Relaxed structures from a DFT study of a free-standing (-111) film of 6 cation layers cut from monoclinic (P21/c) Hf0.5Zr0.5O2; Hf and Zr in alternate planes, bare, doped with 2 N for O and 1 O vacancy per 44 Å² cell

They can include metastable forms, forms that only their symmetry keeps from distorting, and reference structures, such as a clean host or a free molecule. Many lattices were held, and may come from another functional. Learned potentials proposed many of the starting structures, and made any amorphous part.

A film (12 Hf, 2 N, 45 O and 12 Zr atoms), relaxed in r2SCAN+rVV10:
71
Lattice="6.7262 0 0 3.2387 6.5365 0 0 0 31.8" pbc="T T F"
O 8.498 4.359 6.978
O 5.555 3.51 7.423
O 0.269 0.179 7.525
O 3.401 2.316 7.828
Zr 3.532 4.452 7.838
Hf 5.389 1.562 8.139
O 7.276 6.497 8.178
Zr 2.076 0.857 8.404
Hf 7.137 4.448 8.427
O 7.337 2.308 8.919
O 5.161 5.407 9.12
O 2.358 4.518 9.466
O 5.122 1.873 10.093
O 2.369 1.142 10.484
O 6.885 4.253 10.701
Zr 7.105 2.066 11.028
O 0.193 0.008 11.123
Hf 5.377 5.627 11.252
Zr 8.848 4.995 11.446
O 4.09 4.077 11.594
Hf 3.856 2.059 11.723
O 7.329 6.416 12.015
O 1.902 2.962 12.239
O 5.787 2.149 12.594
O 5.148 6.077 13.265
O 9.091 5.268 13.654
O 3.619 1.849 13.858
Zr 7.099 6.178 14.168
O 6.91 4.134 14.261
Hf 2.126 3.26 14.428
Zr 5.604 2.586 14.6
O 0.838 1.69 14.728
Hf 3.864 6.2 14.853
O 4.094 4.01 15.167
O 5.379 0.575 15.391
O 5.8 6.274 15.757
O 1.902 3.675 16.409
O 5.857 2.871 16.811
O 3.621 5.994 17.007
Zr 3.872 3.791 17.315
O 3.681 1.742 17.434
Hf 5.616 0.86 17.587
Zr 2.367 0.195 17.756
O 7.566 5.83 17.884
Hf 7.35 3.804 18.008
O 0.849 1.613 18.335
O 5.381 4.721 18.554
O 2.558 3.881 18.867
O 5.411 1.224 19.603
O 2.603 0.479 19.964
O 7.107 3.581 20.162
Zr 7.346 1.385 20.488
O 3.686 5.892 20.646
Hf 5.606 4.995 20.745
Zr 2.361 4.319 20.882
O 4.319 3.414 20.952
Hf 4.112 1.4 21.181
O 7.551 5.756 21.424
O 2.144 2.263 21.719
O 6.065 1.619 22.144
O 5.46 5.264 22.83
N 2.529 4.546 22.995
O 3.862 1.08 23.28
Zr 7.5 5.45 23.556
Hf 2.406 2.52 23.84
Zr 5.783 1.904 24.158
Hf 3.932 5.32 24.179
O 7.215 3.486 24.281
O 1.163 0.944 24.415
N 4.176 3.314 24.76
O 8.825 6.404 24.822

A film (12 Hf, 2 N, 45 O and 12 Zr atoms), relaxed in r2SCAN+rVV10:
71
Lattice="6.7262 0 0 3.2387 6.5365 0 0 0 31.9" pbc="T T F"
O 8.497 4.371 6.997
O 5.553 3.522 7.443
O 0.268 0.192 7.545
O 3.399 2.33 7.852
Zr 3.531 4.465 7.858
Hf 5.387 1.575 8.159
O 7.274 6.51 8.193
Zr 2.075 0.869 8.425
Hf 7.135 4.461 8.446
O 7.337 2.321 8.94
O 5.16 5.42 9.141
O 2.355 4.535 9.484
O 5.122 1.882 10.114
O 2.369 1.153 10.505
O 6.884 4.266 10.721
Zr 7.104 2.079 11.047
O 0.193 0.021 11.148
Hf 5.376 5.639 11.274
Zr 8.847 5.007 11.465
O 4.088 4.089 11.608
Hf 3.856 2.071 11.744
O 7.329 6.428 12.038
O 1.901 2.974 12.26
O 5.786 2.167 12.613
O 5.148 6.081 13.289
O 9.091 5.276 13.677
O 3.62 1.859 13.879
Zr 7.1 6.187 14.191
O 6.912 4.144 14.293
Hf 2.127 3.269 14.45
Zr 5.605 2.592 14.622
O 7.564 1.698 14.742
Hf 3.863 6.209 14.878
O 4.097 4.018 15.191
O 5.38 0.584 15.414
O 5.799 6.292 15.779
O 1.909 3.67 16.433
O 5.857 2.876 16.837
O 3.622 5.997 17.031
Zr 3.875 3.796 17.339
O 3.686 1.748 17.474
Hf 5.616 0.865 17.621
Zr 2.373 0.198 17.778
O 7.565 5.83 17.893
Hf 7.352 3.808 18.029
O 0.859 1.618 18.347
O 5.381 4.726 18.583
O 2.561 3.895 18.891
O 5.426 1.195 19.637
O 2.605 0.475 20.005
O 7.109 3.578 20.174
Zr 7.356 1.373 20.487
O 3.693 5.88 20.687
Hf 5.605 4.983 20.769
Zr 2.362 4.313 20.901
O 4.322 3.402 20.983
Hf 4.115 1.387 21.26
O 7.549 5.736 21.458
O 2.127 2.279 21.745
O 6.126 1.614 22.154
O 5.445 5.236 22.877
N 2.536 4.542 23.03
N 3.912 1.137 23.389
Zr 7.482 5.489 23.582
Hf 2.399 2.499 23.824
Zr 5.818 1.833 24.133
Hf 3.907 5.339 24.202
O 7.15 3.505 24.332
O 1.109 0.953 24.351
O 4.087 3.41 24.877
O 8.887 6.353 24.903

A film (12 Hf, 2 N, 45 O and 12 Zr atoms), relaxed in r2SCAN+rVV10:
71
Lattice="6.7262 0 0 3.2387 6.5365 0 0 0 31.9" pbc="T T F"
O 8.494 4.4 7.007
O 5.552 3.55 7.453
O 0.266 0.219 7.555
O 3.398 2.355 7.855
Zr 3.529 4.492 7.868
O 4.035 0.001 8.211
Hf 5.386 1.603 8.169
Zr 2.074 0.897 8.434
Hf 7.134 4.487 8.457
O 7.335 2.348 8.948
O 5.158 5.447 9.15
O 2.356 4.556 9.495
O 5.12 1.916 10.123
O 2.367 1.183 10.513
O 6.883 4.294 10.73
Zr 7.103 2.109 11.057
O 0.191 0.05 11.151
Hf 5.375 5.668 11.281
Zr 8.846 5.038 11.475
O 4.088 4.12 11.625
Hf 3.853 2.101 11.753
O 7.327 6.459 12.044
O 1.9 3.004 12.269
O 5.785 2.189 12.623
O 5.146 6.121 13.294
O 9.089 5.31 13.684
O 3.617 1.892 13.888
Zr 7.099 6.221 14.197
O 6.908 4.176 14.286
Hf 2.124 3.303 14.46
Zr 5.601 2.632 14.628
O 7.564 1.733 14.761
Hf 3.863 6.242 14.881
O 4.092 4.054 15.197
O 5.378 0.619 15.418
O 5.8 6.313 15.786
O 1.898 3.727 16.439
O 5.853 2.918 16.839
O 3.619 6.037 17.035
Zr 3.869 3.835 17.349
O 3.678 1.785 17.456
Hf 5.615 0.906 17.607
Zr 2.366 0.236 17.783
O 7.567 5.877 17.916
Hf 7.342 3.852 18.039
O 0.85 1.66 18.354
O 5.378 4.767 18.586
O 2.555 3.916 18.9
O 5.414 1.281 19.62
O 2.604 0.528 19.996
O 7.103 3.637 20.195
Zr 7.353 1.432 20.5
O 3.69 5.939 20.666
Hf 5.607 5.046 20.807
Zr 2.353 4.385 20.905
O 4.319 3.463 20.997
Hf 4.119 1.447 21.198
O 7.556 5.82 21.465
O 2.13 2.319 21.741
O 6.083 1.624 22.151
O 5.45 5.303 22.889
N 2.542 4.578 23.018
O 3.881 1.211 23.308
Zr 7.513 5.5 23.631
Hf 2.379 2.588 23.819
Zr 5.834 1.84 24.164
Hf 3.877 5.416 24.237
O 1.172 0.991 24.294
O 7.229 3.512 24.367
O 4.086 3.393 24.821
N 8.842 6.448 24.893

A film (12 Hf, 2 N, 45 O and 12 Zr atoms), relaxed in r2SCAN+rVV10:
71
Lattice="6.7262 0 0 3.2387 6.5365 0 0 0 31.8" pbc="T T F"
O 8.552 4.391 6.988
O 5.608 3.553 7.438
O 0.32 0.233 7.542
O 3.453 2.385 7.906
Zr 3.583 4.508 7.853
O 4.075 0.012 8.14
Hf 5.44 1.611 8.162
Zr 2.128 0.904 8.424
Hf 7.189 4.501 8.436
O 7.392 2.359 8.947
O 5.215 5.456 9.134
O 2.394 4.627 9.47
O 5.185 1.869 10.12
O 2.426 1.17 10.508
O 6.941 4.295 10.717
Zr 7.159 2.105 11.053
O 0.256 0.054 11.205
Hf 5.434 5.66 11.271
O 4.129 4.105 11.544
Zr 8.905 5.026 11.466
Hf 3.911 2.097 11.746
O 7.393 6.45 12.053
O 1.956 2.997 12.263
O 5.832 2.257 12.609
O 5.222 5.997 13.295
O 9.153 5.254 13.687
O 3.679 1.868 13.873
Zr 7.162 6.185 14.19
O 6.989 4.157 14.424
Hf 2.188 3.257 14.475
O 0.877 1.681 14.649
Zr 5.666 2.588 14.635
Hf 3.927 6.202 14.872
O 4.159 4.002 15.239
O 5.44 0.584 15.408
O 5.843 6.42 15.744
O 2.008 3.469 16.493
O 5.915 2.803 16.865
O 3.698 5.953 17.007
Zr 3.927 3.736 17.386
Hf 5.698 0.792 17.621
O 3.778 1.722 17.732
O 7.589 5.752 17.695
Zr 2.436 0.135 17.764
Hf 7.423 3.756 18.064
O 0.934 1.55 18.405
O 5.445 4.669 18.597
O 2.6 4.109 18.933
O 5.564 0.794 19.648
O 2.642 0.248 19.96
O 7.203 3.503 20.168
Zr 0.749 1.204 20.582
O 4.342 3.293 20.695
Hf 5.688 4.829 20.799
Zr 2.407 4.162 20.992
Hf 4.161 1.315 21.068
O 7.543 5.735 21.589
N 3.928 5.755 21.619
N 2.225 2.178 21.746
O 6.103 1.744 21.994
O 5.895 4.307 22.987
O 4.076 1.179 23.173
O 2.171 4.293 23.247
Zr 7.399 5.734 23.63
Hf 4.019 5.333 23.672
Hf 2.432 2.275 23.817
Zr 5.774 2.273 23.876
O 2.266 0.036 24.35
O 5.979 0.05 24.368
O 4.081 3.331 24.581
O 7.46 2.559 24.812

A film (12 Hf, 2 N, 45 O and 12 Zr atoms), relaxed in r2SCAN+rVV10:
71
Lattice="6.7262 0 0 3.2387 6.5365 0 0 0 32.2" pbc="T T F"
O 8.519 4.331 7.015
O 5.576 3.481 7.458
O 0.29 0.151 7.562
O 3.422 2.29 7.872
Zr 3.553 4.426 7.875
Hf 5.411 1.535 8.178
O 7.297 6.47 8.214
Zr 2.098 0.829 8.441
Hf 7.157 4.419 8.464
O 7.359 2.28 8.957
O 5.183 5.379 9.156
O 2.379 4.493 9.502
O 5.146 1.846 10.132
O 2.392 1.115 10.521
O 6.908 4.224 10.738
Zr 7.128 2.04 11.067
O 3.454 6.517 11.158
Hf 5.401 5.599 11.287
Zr 8.872 4.968 11.481
O 4.112 4.05 11.628
Hf 3.88 2.031 11.76
O 7.353 6.389 12.05
O 1.925 2.934 12.278
O 5.811 2.12 12.634
O 5.169 6.053 13.297
O 9.113 5.238 13.689
O 3.641 1.822 13.895
Zr 7.124 6.148 14.2
O 6.935 4.103 14.297
Hf 2.15 3.23 14.465
Zr 5.623 2.56 14.642
O 0.865 1.662 14.775
Hf 3.883 6.17 14.884
O 4.113 3.984 15.208
O 5.399 0.548 15.423
O 5.823 6.226 15.781
O 1.928 3.656 16.454
O 5.886 2.842 16.846
O 3.64 5.985 17.04
O 3.69 1.718 17.437
Zr 3.881 3.765 17.369
Hf 5.633 0.845 17.628
Zr 2.377 0.17 17.767
O 7.582 5.811 17.934
Hf 7.377 3.78 18.035
O 0.883 1.597 18.394
O 5.387 4.677 18.579
O 2.612 3.91 18.958
O 5.41 1.309 19.616
O 2.616 0.413 19.923
O 7.083 3.556 20.146
Zr 0.716 1.421 20.544
Hf 5.738 5.047 20.747
O 3.741 5.851 20.75
Zr 2.245 4.438 20.973
Hf 4.142 1.182 21.225
N 2.418 2.403 21.58
N 7.491 5.724 21.568
O 5.955 1.886 22.029
O 5.335 4.863 22.704
O 2.532 4.53 23.101
O 3.911 1.032 23.364
Hf 2.429 2.502 23.688
O 1.078 0.899 23.756
Zr 7.312 5.423 23.852
Zr 5.844 1.821 24.071
O 7.308 3.329 24.33
Hf 4.145 5.396 24.263
O 4.17 3.217 24.66
O 8.98 6.408 24.83
O 5.872 5.629 25.185

A film (12 Hf, 2 N, 45 O and 12 Zr atoms), relaxed in r2SCAN+rVV10:
71
Lattice="6.7262 0 0 3.2387 6.5365 0 0 0 32.1" pbc="T T F"
O 8.517 4.411 7.001
O 5.572 3.57 7.449
O 0.286 0.247 7.548
O 3.417 2.394 7.897
Zr 3.549 4.522 7.866
O 4.042 0.026 8.163
Hf 5.404 1.626 8.168
Zr 2.093 0.919 8.43
Hf 7.153 4.515 8.448
O 7.356 2.373 8.953
O 5.177 5.471 9.145
O 2.362 4.629 9.485
O 5.146 1.894 10.126
O 2.388 1.189 10.515
O 6.904 4.311 10.727
Zr 7.121 2.123 11.058
O 0.217 0.071 11.206
Hf 5.396 5.678 11.28
Zr 8.868 5.046 11.478
O 4.094 4.124 11.566
Hf 3.874 2.113 11.753
O 7.352 6.467 12.061
O 1.918 3.015 12.273
O 5.795 2.263 12.613
O 5.181 6.023 13.305
O 9.114 5.281 13.702
O 3.644 1.887 13.884
Zr 7.119 6.207 14.206
O 6.947 4.175 14.418
Hf 2.147 3.28 14.479
Zr 5.629 2.606 14.637
O 7.562 1.701 14.656
Hf 3.897 6.225 14.889
O 4.115 4.023 15.246
O 5.402 0.602 15.442
O 5.809 6.432 15.759
O 1.958 3.491 16.497
O 5.864 2.817 16.846
O 3.657 5.973 17.032
Zr 3.889 3.756 17.38
Hf 5.66 0.817 17.628
O 7.558 5.789 17.737
Zr 2.385 0.157 17.814
O 3.755 1.752 17.806
Hf 7.362 3.771 18.068
O 0.856 1.603 18.389
O 5.421 4.653 18.569
O 2.534 4.143 18.918
O 5.596 0.814 19.751
N 2.516 0.263 19.984
O 7.142 3.495 20.221
Zr 0.781 1.218 20.585
O 4.315 3.27 20.618
Hf 5.619 4.83 20.815
Hf 4.023 1.272 20.903
Zr 2.406 4.265 20.939
N 3.778 5.81 21.413
O 2.233 2.31 21.622
O 7.436 5.654 21.762
O 4.239 1.621 22.853
O 7.146 1.392 22.97
O 5.483 4.305 23.062
O 2.493 4.3 23.197
Hf 3.847 5.904 23.463
Hf 2.372 2.26 23.786
Zr 7.313 5.285 23.822
O 2.412 0.128 24.226
Zr 5.566 2.298 24.184
O 5.612 0.015 24.532
O 7.362 3.375 24.701
O 3.856 2.685 25.099

A film (12 Hf, 2 N, 45 O and 12 Zr atoms), relaxed in r2SCAN+rVV10:
71
Lattice="6.7262 0 0 3.2387 6.5365 0 0 0 32.2" pbc="T T F"
O 8.509 4.363 6.981
O 5.566 3.513 7.424
O 0.279 0.184 7.529
O 3.412 2.322 7.839
Zr 3.544 4.457 7.841
Hf 5.4 1.568 8.146
O 7.286 6.502 8.182
Zr 2.086 0.862 8.407
Hf 7.148 4.452 8.429
O 7.348 2.313 8.924
O 5.171 5.411 9.121
O 2.369 4.524 9.467
O 5.135 1.878 10.1
O 2.381 1.147 10.488
O 6.897 4.257 10.704
Zr 7.116 2.071 11.035
O 0.204 0.013 11.128
Hf 5.39 5.632 11.251
Zr 8.86 4.997 11.447
O 4.101 4.082 11.592
Hf 3.867 2.066 11.729
O 7.345 6.422 12.015
O 1.913 2.967 12.246
O 5.799 2.158 12.603
O 5.163 6.081 13.26
O 9.102 5.27 13.656
O 3.63 1.855 13.863
Zr 7.117 6.185 14.16
O 6.929 4.139 14.279
Hf 2.139 3.264 14.445
Zr 5.617 2.593 14.61
O 0.851 1.693 14.733
Hf 3.871 6.203 14.844
O 4.111 4.018 15.165
O 5.387 0.583 15.391
O 5.812 6.273 15.741
O 1.931 3.653 16.435
O 5.872 2.87 16.831
O 3.626 6.009 16.986
Zr 3.874 3.788 17.32
O 3.692 1.737 17.422
Hf 5.625 0.86 17.589
Zr 2.372 0.194 17.715
O 7.578 5.83 17.889
Hf 7.355 3.803 18.05
O 0.875 1.597 18.355
O 5.357 4.739 18.536
O 2.642 3.921 18.929
O 5.4 1.284 19.605
O 2.646 0.445 19.919
N 7.073 3.606 20.173
Zr 7.426 1.505 20.487
Hf 5.696 5.093 20.687
O 3.713 5.843 20.709
Zr 2.204 4.403 20.899
Hf 4.152 1.233 21.208
N 2.489 2.448 21.566
O 7.494 5.792 21.558
O 5.953 1.851 22.044
O 5.403 4.978 22.702
O 2.479 4.579 23.083
O 3.889 1.02 23.352
Hf 2.427 2.539 23.665
O 1.079 0.932 23.777
Zr 7.271 5.442 23.92
Zr 5.838 1.832 24.066
Hf 4.118 5.431 24.218
O 7.296 3.348 24.335
O 4.166 3.247 24.605
O 8.967 6.433 24.849
O 5.829 5.619 25.219

A film (12 Hf, 2 N, 45 O and 12 Zr atoms), relaxed in r2SCAN+rVV10:
71
Lattice="6.7262 0 0 3.2387 6.5365 0 0 0 32.2" pbc="T T F"
O 8.492 4.381 6.986
O 5.547 3.532 7.428
O 0.262 0.199 7.534
O 3.394 2.338 7.838
Zr 3.526 4.474 7.849
Hf 5.382 1.585 8.146
O 7.27 6.519 8.19
Zr 2.07 0.879 8.41
Hf 7.13 4.469 8.433
O 7.33 2.33 8.923
O 5.154 5.429 9.128
O 2.352 4.536 9.476
O 5.114 1.902 10.098
O 2.361 1.166 10.49
O 6.878 4.277 10.706
Zr 7.098 2.09 11.033
O 0.186 0.03 11.124
Hf 5.372 5.65 11.254
Zr 8.838 5.021 11.455
O 4.086 4.104 11.608
Hf 3.845 2.086 11.727
O 7.32 6.444 12.022
O 1.891 2.988 12.247
O 5.778 2.155 12.594
O 5.139 6.112 13.269
O 9.089 5.292 13.661
O 3.607 1.897 13.865
O 6.892 4.164 14.242
Zr 7.086 6.21 14.177
Hf 2.108 3.299 14.453
Zr 5.579 2.622 14.593
O 7.548 1.725 14.75
Hf 3.859 6.229 14.843
O 4.087 4.049 15.215
O 5.353 0.592 15.401
O 5.821 6.352 15.773
O 8.592 3.791 16.419
O 5.831 2.862 16.746
O 3.568 6.022 16.966
Zr 3.914 3.884 17.375
Hf 5.708 0.98 17.568
O 3.718 1.741 17.567
Zr 2.233 0.307 17.773
Hf 7.347 3.669 18.049
N 7.5 1.653 18.362
N 5.606 4.853 18.416
O 2.446 4.309 18.817
O 5.348 0.908 19.566
O 2.563 0.48 19.975
O 7.13 3.518 20.208
Zr 7.319 1.329 20.491
O 4.263 3.339 20.703
Hf 5.62 4.948 20.669
O 3.701 5.861 20.797
Zr 2.335 4.328 20.934
Hf 4.085 1.327 21.162
O 7.521 5.699 21.486
O 2.15 2.274 21.719
O 5.982 1.668 22.066
O 5.388 5.076 22.732
O 2.541 4.464 23.064
O 3.838 1.042 23.267
Hf 2.382 2.485 23.774
Zr 7.254 5.406 23.82
O 1.071 0.922 24.057
Zr 5.804 1.777 24.066
O 7.243 3.338 24.256
Hf 4.143 5.383 24.273
O 4.137 3.183 24.687
O 8.906 6.369 24.779
O 5.878 5.555 25.214

A film (12 Hf, 2 N, 45 O and 12 Zr atoms), relaxed in r2SCAN+rVV10:
71
Lattice="6.7262 0 0 3.2387 6.5365 0 0 0 32.3" pbc="T T F"
O 8.478 4.415 7.018
O 5.538 3.558 7.464
O 0.249 0.23 7.571
O 3.384 2.359 7.864
Zr 3.515 4.499 7.88
O 4.025 0.009 8.245
Hf 5.374 1.611 8.183
Zr 2.057 0.905 8.453
Hf 7.118 4.496 8.469
O 7.319 2.359 8.966
O 5.138 5.456 9.166
O 2.344 4.539 9.505
O 5.104 1.934 10.138
O 2.359 1.192 10.531
O 6.867 4.324 10.745
O 0.164 0.063 11.139
Zr 7.082 2.123 11.08
Hf 5.352 5.691 11.309
Zr 8.82 5.05 11.475
O 4.065 4.138 11.65
Hf 3.846 2.115 11.756
O 7.321 6.478 12.093
O 1.869 2.997 12.297
O 5.795 2.253 12.655
O 5.107 6.217 13.303
O 9.066 5.278 13.631
O 3.562 1.9 13.867
Zr 7.152 6.292 14.246
O 6.951 4.157 14.444
Hf 2.218 3.399 14.467
Zr 5.467 2.726 14.674
Hf 3.862 6.082 14.928
N 5.607 0.731 15.302
N 4.011 4.071 15.259
O 2.461 0.152 15.713
O 1.839 3.326 16.445
O 5.814 2.887 16.872
O 3.645 5.951 17.1
Zr 3.834 3.75 17.403
Hf 5.622 0.841 17.553
O 7.524 5.767 17.609
O 3.703 1.729 17.664
Zr 2.362 0.174 17.799
Hf 7.324 3.774 18.057
O 0.83 1.584 18.378
O 5.396 4.707 18.598
O 2.484 4.015 18.921
O 5.413 1.03 19.633
O 2.589 0.395 20.001
O 7.083 3.495 20.19
Zr 7.324 1.291 20.5
Hf 5.594 4.9 20.787
O 3.677 5.812 20.754
O 4.28 3.309 20.943
Zr 2.326 4.275 20.98
Hf 4.11 1.28 21.199
O 7.525 5.642 21.539
O 2.124 2.22 21.753
O 6.034 1.55 22.127
O 5.363 5.161 22.795
O 2.557 4.447 23.121
O 3.851 1.022 23.309
Hf 2.394 2.46 23.807
Zr 7.267 5.395 23.878
Zr 5.815 1.752 24.114
O 1.092 0.922 24.226
O 7.226 3.325 24.212
Hf 4.142 5.367 24.362
O 4.148 3.16 24.732
O 8.908 6.342 24.843
O 5.896 5.496 25.282

A film (12 Hf, 2 N, 45 O and 12 Zr atoms), relaxed in r2SCAN+rVV10:
71
Lattice="6.7262 0 0 3.2387 6.5365 0 0 0 32.2" pbc="T T F"
O 8.528 4.387 6.976
O 5.569 3.589 7.43
O 0.288 0.283 7.517
Zr 3.537 4.564 7.868
O 4.005 0.065 7.991
O 3.43 2.469 8.047
Hf 5.409 1.652 8.143
Zr 2.099 0.945 8.393
Hf 7.16 4.56 8.414
O 7.362 2.406 8.929
O 5.187 5.505 9.128
O 9.041 4.825 9.447
O 5.199 1.772 10.123
O 2.36 1.171 10.477
O 6.903 4.293 10.703
Zr 7.13 2.111 11.026
Hf 5.381 5.657 11.248
O 0.234 0.085 11.437
O 4.044 4.102 11.389
Zr 8.835 5.027 11.518
Hf 3.892 2.107 11.707
O 7.298 6.471 11.979
O 1.936 2.95 12.242
O 5.842 2.506 12.609
O 5.235 5.685 13.353
N 3.716 1.793 13.843
N 8.848 5.125 13.785
Zr 7.092 6.299 14.144
Hf 2.263 3.134 14.419
O 7.521 1.676 14.598
Zr 5.517 2.469 14.624
Hf 3.803 6.093 14.831
O 4.126 3.967 15.228
O 5.403 0.579 15.461
O 5.81 6.155 15.765
O 1.862 3.575 16.401
O 5.857 2.838 16.821
O 3.607 5.933 16.984
O 3.677 1.689 17.432
Zr 3.853 3.737 17.358
Hf 5.621 0.812 17.599
Zr 2.368 0.134 17.737
O 7.57 5.781 17.908
Hf 7.35 3.755 18.016
O 0.849 1.548 18.328
O 5.369 4.674 18.553
O 2.547 3.83 18.912
O 5.404 1.214 19.601
O 2.602 0.437 19.969
O 7.1 3.531 20.166
Zr 7.354 1.337 20.471
O 3.658 5.841 20.578
Hf 5.608 4.943 20.735
Zr 2.34 4.318 20.94
O 4.309 3.373 21.029
Hf 4.109 1.33 21.176
O 7.541 5.695 21.49
O 2.131 2.256 21.725
O 6.065 1.514 22.103
O 5.342 5.35 22.72
O 2.571 4.52 23.071
O 3.861 1.096 23.285
Hf 2.405 2.533 23.773
Zr 7.277 5.477 23.815
Zr 5.827 1.821 24.077
O 7.211 3.404 24.076
O 1.108 1.025 24.29
Hf 4.15 5.451 24.315
O 4.161 3.244 24.683
O 8.917 6.403 24.796
O 5.914 5.537 25.224

A film (12 Hf, 2 N, 45 O and 12 Zr atoms), relaxed in r2SCAN+rVV10:
71
Lattice="6.7262 0 0 3.2387 6.5365 0 0 0 32.3" pbc="T T F"
O 8.515 4.394 7.016
O 5.552 3.598 7.463
O 0.274 0.298 7.56
Zr 3.531 4.576 7.891
O 3.988 0.078 8.04
O 3.416 2.486 8.108
Hf 5.394 1.661 8.198
Hf 7.133 4.57 8.449
Zr 2.078 0.962 8.455
O 7.345 2.418 8.984
O 5.166 5.52 9.166
O 9.028 4.852 9.472
O 5.185 1.779 10.175
O 2.346 1.184 10.547
O 6.886 4.308 10.718
Zr 7.107 2.129 11.103
Hf 5.375 5.671 11.304
O 4.034 4.118 11.428
O 0.215 0.093 11.469
Zr 8.831 5.039 11.487
Hf 3.882 2.119 11.768
O 7.32 6.453 12.026
O 1.925 3.02 12.293
O 5.814 2.523 12.657
O 5.214 5.762 13.378
O 8.822 5.134 13.795
N 3.672 1.75 13.871
Zr 7.056 6.319 14.204
Hf 2.279 3.15 14.495
O 7.524 1.708 14.672
Zr 5.485 2.457 14.71
Hf 3.852 6.076 14.953
N 4.12 3.972 15.245
O 5.399 0.503 15.495
O 5.794 6.251 15.809
O 8.522 3.638 16.424
O 5.858 2.795 16.894
O 3.624 5.974 17.083
Zr 3.863 3.751 17.367
O 3.661 1.701 17.494
Hf 5.61 0.817 17.678
Zr 2.362 0.157 17.837
O 7.547 5.797 17.958
Hf 7.34 3.763 18.082
O 0.849 1.57 18.417
O 5.375 4.671 18.601
O 2.523 3.868 18.951
O 5.397 1.193 19.672
O 2.598 0.431 20.034
O 7.089 3.525 20.24
Zr 7.346 1.337 20.545
O 3.658 5.841 20.653
Hf 5.601 4.932 20.798
Zr 2.336 4.31 20.984
O 4.298 3.363 21.07
Hf 4.103 1.322 21.249
O 7.538 5.69 21.553
O 2.129 2.248 21.789
O 6.053 1.522 22.172
O 5.343 5.32 22.784
O 2.566 4.509 23.131
O 3.856 1.086 23.353
Hf 2.4 2.527 23.839
Zr 7.276 5.462 23.876
Zr 5.823 1.81 24.149
O 7.212 3.391 24.161
O 1.103 1.009 24.34
Hf 4.148 5.438 24.376
O 4.156 3.233 24.751
O 8.914 6.391 24.861
O 5.91 5.53 25.284
